Relaxed crystal structures

CuHgInTe3 (I-42d), relaxed in HSE06:
{"group": "I-42d", "cell": {"a": 6.347, "c": 38.281}, "sites": [["Hg", "4a", 0, 0, 0], ["Hg", "4b", 0, 0, 0.5], ["Cu", "8c", 0, 0, 0.1645], ["In", "8c", 0, 0, 0.3342], ["Te", "8d", 0.2259, 0.25, 0.125], ["Te", "16e", 0.235, 0.7352, 0.0449]]}
